Relaxed surfaces of Pt3Ni2 (P-1)

Miller indices refer to the conventional cell with roughly a = 7.2 Å, b = 7.2 Å, c = 11.0 Å, alpha = 95.3°, beta = 95.3°, gamma = 98.4°. A slab's termination, or an adsorbate's site, needn't be the most stable one. Unless it was free, the lattice is the bulk crystal's, which may come from another functional.

A (001) slab (32 Ni and 48 Pt atoms), relaxed in r2SCAN:
80
Lattice="7.1566 0 0 1.05 7.0767 0 0 0 33.7137" pbc="T T F"
Pt 2.044 1.777 7.129
Pt 0.003 0.015 7.224
Pt 4.623 0.905 7.205
Pt 6.663 2.668 7.23
Pt 4.135 3.561 7.162
Pt 1.542 4.454 7.166
Pt 6.162 5.328 7.213
Pt 3.602 6.192 7.187
Ni 0.505 1.456 9.33
Ni 5.134 2.413 9.323
Pt 2.574 3.241 9.344
Ni 7.128 4.181 9.312
Ni 4.669 4.986 9.311
Ni 2.008 5.935 9.338
Ni 6.714 6.757 9.319
Pt 3.039 0.57 9.427
Ni 1.443 0.267 11.398
Pt 6.135 1.189 11.411
Ni 3.676 2.117 11.407
Pt 0.898 3.061 11.402
Ni 5.612 3.819 11.41
Pt 3.086 4.732 11.411
Ni 7.721 5.635 11.403
Pt 5.279 6.386 11.421
Pt 2.095 1.813 13.41
Ni 4.621 0.923 13.501
Ni 6.618 2.699 13.499
Ni 4.173 3.527 13.491
Ni 1.506 4.478 13.508
Ni 6.207 5.275 13.506
Pt 3.608 6.215 13.489
Ni 1.045 7.046 13.498
Pt 0.505 1.483 15.633
Pt 5.127 2.368 15.611
Pt 2.58 3.275 15.64
Pt 7.177 4.129 15.602
Pt 6.675 6.789 15.605
Pt 3.092 0.613 15.699
Pt 4.643 5.011 15.681
Pt 2.052 5.913 15.663
Pt 1.027 2.951 18.014
Pt 7.682 5.629 18.033
Pt 1.539 0.289 18.074
Pt 6.148 1.195 18.102
Pt 3.614 2.08 18.081
Pt 5.65 3.851 18.109
Pt 3.117 4.727 18.05
Pt 5.148 6.511 18.111
Ni 7.102 0.037 20.223
Ni 4.657 0.864 20.214
Ni 6.655 2.64 20.213
Ni 4.123 3.594 20.215
Pt 1.561 4.425 20.224
Ni 6.118 5.365 20.208
Ni 3.663 6.162 20.206
Pt 2.024 1.751 20.303
Pt 3.221 0.502 22.312
Ni 0.443 1.446 22.307
Pt 5.14 2.375 22.303
Ni 2.676 3.297 22.315
Pt 7.046 4.254 22.293
Ni 4.604 5.005 22.311
Pt 2.083 5.908 22.302
Ni 6.713 6.821 22.304
Pt 1.079 2.993 24.286
Pt 1.545 0.322 24.369
Ni 6.141 1.15 24.39
Ni 3.614 2.107 24.383
Ni 5.612 3.883 24.395
Ni 3.161 4.705 24.376
Ni 7.656 5.654 24.403
Ni 5.197 6.459 24.401
Pt 4.612 0.896 26.484
Pt 6.652 2.658 26.508
Pt 4.116 3.548 26.49
Pt 1.566 4.448 26.526
Pt 6.163 5.312 26.501
Pt 3.627 6.185 26.548
Pt 7.14 0.002 26.552
Pt 2.075 1.786 26.585

A (001) slab with H added as an adsorbate (1 H, 32 Ni and 48 Pt atoms, net moment 0.5 μB), relaxed in r2SCAN with the first 40 atoms held:
81
Lattice="1.05 7.0767 0 -7.1566 0 0 0 0 33.7137" pbc="T T F"
Pt -5.113 1.777 5.879
Pt -3.022 3.561 5.912
Pt -5.615 4.454 5.916
Pt -3.554 6.192 5.937
Pt -7.154 0.015 5.974
Pt -2.533 0.905 5.955
Pt -0.494 2.668 5.98
Pt -0.994 5.328 5.963
Ni -6.652 1.456 8.08
Ni -2.022 2.413 8.073
Pt -4.583 3.241 8.094
Ni -0.029 4.181 8.062
Ni -2.488 4.986 8.061
Ni -5.149 5.935 8.088
Ni -0.443 6.757 8.069
Pt -4.117 0.57 8.177
Ni -5.714 0.267 10.148
Pt -1.022 1.189 10.161
Ni -3.481 2.117 10.157
Pt -6.259 3.061 10.152
Ni -1.545 3.819 10.16
Pt -4.071 4.732 10.161
Ni 0.564 5.635 10.153
Pt -1.877 6.386 10.171
Pt -5.062 1.813 12.16
Ni -0.539 2.699 12.249
Ni -2.983 3.527 12.241
Pt -3.549 6.215 12.239
Ni 1.045 7.046 12.248
Ni -2.536 0.923 12.251
Ni -5.651 4.478 12.258
Ni -0.949 5.275 12.256
Pt -4.065 0.613 14.449
Pt -6.652 1.483 14.383
Pt -2.029 2.368 14.361
Pt -4.577 3.275 14.39
Pt 0.02 4.129 14.352
Pt -2.514 5.011 14.431
Pt -5.105 5.913 14.413
Pt -0.482 6.789 14.355
Pt -5.62 0.291 16.821
Pt -3.544 2.081 16.828
Pt -6.131 2.955 16.765
Pt -4.042 4.729 16.803
Pt 0.524 5.632 16.786
Pt -1.01 1.198 16.852
Pt -1.508 3.854 16.863
Pt -2.01 6.512 16.866
Ni -0.058 0.037 18.968
Ni -2.508 0.867 18.967
Pt -5.134 1.753 19.04
Ni -0.512 2.646 18.96
Ni -3.039 3.598 18.965
Pt -5.595 4.433 18.982
Ni -1.039 5.366 18.965
Ni -3.501 6.165 18.954
Ni -6.719 1.473 21.039
Ni -0.443 6.823 21.043
Pt -3.953 0.509 21.066
Pt -2.028 2.377 21.059
Ni -4.511 3.279 21.052
Pt -0.104 4.239 21.057
Ni -2.559 5.006 21.062
Pt -5.092 5.927 21.066
Ni -1.011 1.144 23.146
Ni -3.555 2.122 23.136
Pt -6.08 2.961 23.055
Ni -1.565 3.888 23.147
Ni -4.015 4.716 23.112
Ni -1.984 6.458 23.141
Pt -5.555 0.265 23.164
Ni 0.477 5.661 23.155
Pt -2.562 0.914 25.226
Pt -0.534 2.676 25.249
Pt -3.071 3.564 25.235
Pt -1.018 5.33 25.245
Pt -0.042 0.019 25.296
Pt -5.106 1.802 25.345
Pt -5.623 4.458 25.271
Pt -3.567 6.21 25.456
H -3.355 5.99 26.981

A (001) slab with H added as an adsorbate (1 H, 32 Ni and 48 Pt atoms, net moment 0.5 μB), relaxed in r2SCAN with the first 40 atoms held:
81
Lattice="1.05 7.0767 0 -7.1566 0 0 0 0 33.7137" pbc="T T F"
Pt -5.113 1.777 5.879
Pt -3.022 3.561 5.912
Pt -5.615 4.454 5.916
Pt -3.554 6.192 5.937
Pt -7.154 0.015 5.974
Pt -2.533 0.905 5.955
Pt -0.494 2.668 5.98
Pt -0.994 5.328 5.963
Ni -6.652 1.456 8.08
Ni -2.022 2.413 8.073
Pt -4.583 3.241 8.094
Ni -0.029 4.181 8.062
Ni -2.488 4.986 8.061
Ni -5.149 5.935 8.088
Ni -0.443 6.757 8.069
Pt -4.117 0.57 8.177
Ni -5.714 0.267 10.148
Pt -1.022 1.189 10.161
Ni -3.481 2.117 10.157
Pt -6.259 3.061 10.152
Ni -1.545 3.819 10.16
Pt -4.071 4.732 10.161
Ni 0.564 5.635 10.153
Pt -1.877 6.386 10.171
Pt -5.062 1.813 12.16
Ni -0.539 2.699 12.249
Ni -2.983 3.527 12.241
Pt -3.549 6.215 12.239
Ni 1.045 7.046 12.248
Ni -2.536 0.923 12.251
Ni -5.651 4.478 12.258
Ni -0.949 5.275 12.256
Pt -4.065 0.613 14.449
Pt -6.652 1.483 14.383
Pt -2.029 2.368 14.361
Pt -4.577 3.275 14.39
Pt 0.02 4.129 14.352
Pt -2.514 5.011 14.431
Pt -5.105 5.913 14.413
Pt -0.482 6.789 14.355
Pt -5.618 0.278 16.823
Pt -3.542 2.068 16.83
Pt -6.13 2.941 16.768
Pt -4.039 4.716 16.803
Pt 0.527 5.618 16.785
Pt -1.008 1.183 16.854
Pt -1.506 3.84 16.861
Pt -2.008 6.499 16.864
Ni -0.055 0.023 18.973
Ni -2.505 0.848 18.964
Ni -0.495 2.622 18.966
Ni -3.037 3.58 18.962
Pt -5.593 4.41 18.98
Ni -1.041 5.352 18.96
Ni -3.497 6.148 18.955
Pt -5.131 1.733 19.05
Pt -2.012 2.351 21.043
Pt -0.112 4.233 21.044
Ni -0.442 6.8 21.048
Pt -3.938 0.482 21.066
Ni -6.7 1.416 21.077
Ni -4.492 3.257 21.065
Ni -2.56 4.98 21.06
Pt -5.081 5.891 21.054
Pt -5.592 0.268 23.146
Ni -1.026 1.122 23.14
Ni -3.557 2.101 23.122
Pt -6.072 2.949 23.055
Ni -1.557 3.86 23.139
Ni -4.009 4.703 23.11
Ni -1.983 6.434 23.147
Ni 0.485 5.629 23.152
Pt -2.551 0.887 25.218
Pt -0.54 2.647 25.245
Pt -3.066 3.547 25.223
Pt -1.02 5.291 25.244
Pt -5.617 4.422 25.271
Pt 0.984 7.052 25.289
Pt -5.118 1.783 25.4
Pt -3.563 6.154 25.414
H -4.779 0.468 26.469

A (001) slab with H added as an adsorbate (1 H, 32 Ni and 48 Pt atoms, net moment 0.5 μB), relaxed in r2SCAN with the first 40 atoms held:
81
Lattice="1.05 7.0767 0 -7.1566 0 0 0 0 33.7137" pbc="T T F"
Pt -5.113 1.777 5.879
Pt -3.022 3.561 5.912
Pt -5.615 4.454 5.916
Pt -3.554 6.192 5.937
Pt -7.154 0.015 5.974
Pt -2.533 0.905 5.955
Pt -0.494 2.668 5.98
Pt -0.994 5.328 5.963
Ni -6.652 1.456 8.08
Ni -2.022 2.413 8.073
Pt -4.583 3.241 8.094
Ni -0.029 4.181 8.062
Ni -2.488 4.986 8.061
Ni -5.149 5.935 8.088
Ni -0.443 6.757 8.069
Pt -4.117 0.57 8.177
Ni -5.714 0.267 10.148
Pt -1.022 1.189 10.161
Ni -3.481 2.117 10.157
Pt -6.259 3.061 10.152
Ni -1.545 3.819 10.16
Pt -4.071 4.732 10.161
Ni 0.564 5.635 10.153
Pt -1.877 6.386 10.171
Pt -5.062 1.813 12.16
Ni -0.539 2.699 12.249
Ni -2.983 3.527 12.241
Pt -3.549 6.215 12.239
Ni 1.045 7.046 12.248
Ni -2.536 0.923 12.251
Ni -5.651 4.478 12.258
Ni -0.949 5.275 12.256
Pt -4.065 0.613 14.449
Pt -6.652 1.483 14.383
Pt -2.029 2.368 14.361
Pt -4.577 3.275 14.39
Pt 0.02 4.129 14.352
Pt -2.514 5.011 14.431
Pt -5.105 5.913 14.413
Pt -0.482 6.789 14.355
Pt -5.618 0.291 16.823
Pt -3.543 2.081 16.829
Pt -6.13 2.952 16.764
Pt -4.04 4.728 16.802
Pt 0.526 5.632 16.786
Pt -1.01 1.196 16.854
Pt -1.507 3.852 16.86
Pt -2.009 6.512 16.863
Ni -0.061 0.038 18.971
Ni -2.507 0.866 18.964
Pt -5.135 1.753 19.05
Ni -0.501 2.644 18.964
Ni -3.033 3.595 18.963
Pt -5.595 4.427 18.976
Ni -1.04 5.364 18.957
Ni -3.499 6.164 18.954
Pt -0.11 4.258 21.047
Ni -0.449 6.823 21.048
Pt -3.945 0.506 21.063
Ni -6.711 1.432 21.057
Pt -2.013 2.374 21.052
Ni -4.482 3.294 21.057
Ni -2.556 5.009 21.058
Pt -5.08 5.911 21.057
Pt -6.069 3.005 23.041
Pt -5.611 0.31 23.138
Ni -1.013 1.153 23.14
Ni -3.545 2.121 23.126
Ni -1.554 3.896 23.137
Ni -4.008 4.712 23.122
Ni -1.976 6.466 23.147
Ni 0.492 5.661 23.155
Pt -2.556 0.905 25.216
Pt -0.515 2.671 25.238
Pt -3.039 3.554 25.232
Pt -1.011 5.319 25.241
Pt -0.046 0.04 25.34
Pt -5.083 1.81 25.325
Pt -5.609 4.429 25.325
Pt -3.507 6.211 25.367
H -5.061 5.818 26.282

A (001) slab with S added as an adsorbate (32 Ni, 48 Pt and 1 S atoms, net moment 1.4 μB), relaxed in r2SCAN with the first 40 atoms held:
81
Lattice="1.05 7.0767 0 -7.1566 0 0 0 0 33.7137" pbc="T T F"
Pt -5.113 1.777 5.879
Pt -3.022 3.561 5.912
Pt -5.615 4.454 5.916
Pt -3.554 6.192 5.937
Pt -7.154 0.015 5.974
Pt -2.533 0.905 5.955
Pt -0.494 2.668 5.98
Pt -0.994 5.328 5.963
Ni -6.652 1.456 8.08
Ni -2.022 2.413 8.073
Pt -4.583 3.241 8.094
Ni -0.029 4.181 8.062
Ni -2.488 4.986 8.061
Ni -5.149 5.935 8.088
Ni -0.443 6.757 8.069
Pt -4.117 0.57 8.177
Ni -5.714 0.267 10.148
Pt -1.022 1.189 10.161
Ni -3.481 2.117 10.157
Pt -6.259 3.061 10.152
Ni -1.545 3.819 10.16
Pt -4.071 4.732 10.161
Ni 0.564 5.635 10.153
Pt -1.877 6.386 10.171
Pt -5.062 1.813 12.16
Ni -0.539 2.699 12.249
Ni -2.983 3.527 12.241
Pt -3.549 6.215 12.239
Ni 1.045 7.046 12.248
Ni -2.536 0.923 12.251
Ni -5.651 4.478 12.258
Ni -0.949 5.275 12.256
Pt -4.065 0.613 14.449
Pt -6.652 1.483 14.383
Pt -2.029 2.368 14.361
Pt -4.577 3.275 14.39
Pt 0.02 4.129 14.352
Pt -2.514 5.011 14.431
Pt -5.105 5.913 14.413
Pt -0.482 6.789 14.355
Pt -5.618 0.29 16.825
Pt -3.543 2.079 16.83
Pt -6.13 2.952 16.766
Pt -4.039 4.728 16.801
Pt 0.527 5.63 16.786
Pt -1.01 1.195 16.856
Pt -1.507 3.85 16.86
Pt -2.007 6.509 16.865
Ni -0.066 0.039 18.972
Ni -2.511 0.855 18.97
Pt -5.133 1.754 19.049
Ni -0.503 2.634 18.968
Ni -3.037 3.601 18.965
Pt -5.588 4.429 18.977
Ni -1.035 5.358 18.964
Ni -3.498 6.165 18.956
Pt -2.038 2.386 21.036
Pt -0.093 4.222 21.048
Pt -3.957 0.505 21.073
Ni -6.719 1.442 21.056
Ni -4.502 3.294 21.062
Ni -2.546 5.012 21.057
Pt -5.097 5.925 21.061
Ni -0.454 6.82 21.052
Pt -5.634 0.311 23.148
Ni -1.009 1.145 23.14
Ni -3.542 2.117 23.126
Pt -6.048 3.031 23.091
Ni -1.552 3.893 23.135
Ni -4.001 4.719 23.115
Ni 0.474 5.673 23.139
Ni -2.013 6.456 23.153
Pt -2.549 0.906 25.209
Pt -0.529 2.665 25.245
Pt -3.034 3.54 25.231
Pt -1.029 5.314 25.23
Pt -5.074 1.818 25.341
Pt -0.042 0.049 25.396
Pt -5.63 4.401 25.37
Pt -3.496 6.223 25.411
S -5.104 5.892 27.016

A (001) slab with S added as an adsorbate (32 Ni, 48 Pt and 1 S atoms, net moment 1.4 μB), relaxed in r2SCAN with the first 40 atoms held:
81
Lattice="1.05 7.0767 0 -7.1566 0 0 0 0 33.7137" pbc="T T F"
Pt -5.113 1.777 5.879
Pt -3.022 3.561 5.912
Pt -5.615 4.454 5.916
Pt -3.554 6.192 5.937
Pt -7.154 0.015 5.974
Pt -2.533 0.905 5.955
Pt -0.494 2.668 5.98
Pt -0.994 5.328 5.963
Ni -6.652 1.456 8.08
Ni -2.022 2.413 8.073
Pt -4.583 3.241 8.094
Ni -0.029 4.181 8.062
Ni -2.488 4.986 8.061
Ni -5.149 5.935 8.088
Ni -0.443 6.757 8.069
Pt -4.117 0.57 8.177
Ni -5.714 0.267 10.148
Pt -1.022 1.189 10.161
Ni -3.481 2.117 10.157
Pt -6.259 3.061 10.152
Ni -1.545 3.819 10.16
Pt -4.071 4.732 10.161
Ni 0.564 5.635 10.153
Pt -1.877 6.386 10.171
Pt -5.062 1.813 12.16
Ni -0.539 2.699 12.249
Ni -2.983 3.527 12.241
Pt -3.549 6.215 12.239
Ni 1.045 7.046 12.248
Ni -2.536 0.923 12.251
Ni -5.651 4.478 12.258
Ni -0.949 5.275 12.256
Pt -4.065 0.613 14.449
Pt -6.652 1.483 14.383
Pt -2.029 2.368 14.361
Pt -4.577 3.275 14.39
Pt 0.02 4.129 14.352
Pt -2.514 5.011 14.431
Pt -5.105 5.913 14.413
Pt -0.482 6.789 14.355
Pt -5.618 0.291 16.821
Pt -3.544 2.081 16.827
Pt -6.131 2.954 16.764
Pt -4.041 4.729 16.806
Pt 0.526 5.632 16.786
Pt -1.009 1.197 16.852
Pt -1.508 3.853 16.861
Pt -2.008 6.511 16.863
Ni -0.058 0.041 18.97
Ni -2.502 0.87 18.962
Pt -5.129 1.761 19.044
Ni -0.514 2.642 18.96
Ni -3.034 3.595 18.963
Pt -5.588 4.433 18.983
Ni -1.036 5.361 18.962
Ni -3.499 6.161 18.954
Pt -3.948 0.489 21.049
Ni -6.713 1.468 21.041
Ni -0.447 6.826 21.038
Pt -2.033 2.374 21.064
Ni -4.507 3.283 21.065
Pt -0.098 4.235 21.051
Ni -2.549 4.997 21.059
Pt -5.109 5.944 21.062
Pt -5.563 0.297 23.148
Ni -1.016 1.137 23.135
Ni -3.557 2.163 23.131
Pt -6.082 3.019 23.085
Ni -1.592 3.865 23.143
Ni -4.017 4.705 23.096
Ni 0.471 5.637 23.146
Ni -1.999 6.446 23.133
Pt -2.591 0.891 25.205
Pt -0.565 2.652 25.245
Pt -1.025 5.323 25.227
Pt -0.078 0.022 25.28
Pt -5.146 1.775 25.348
Pt -3.063 3.521 25.336
Pt -5.691 4.417 25.413
Pt -3.581 6.248 25.415
S -4.09 4.724 27.024
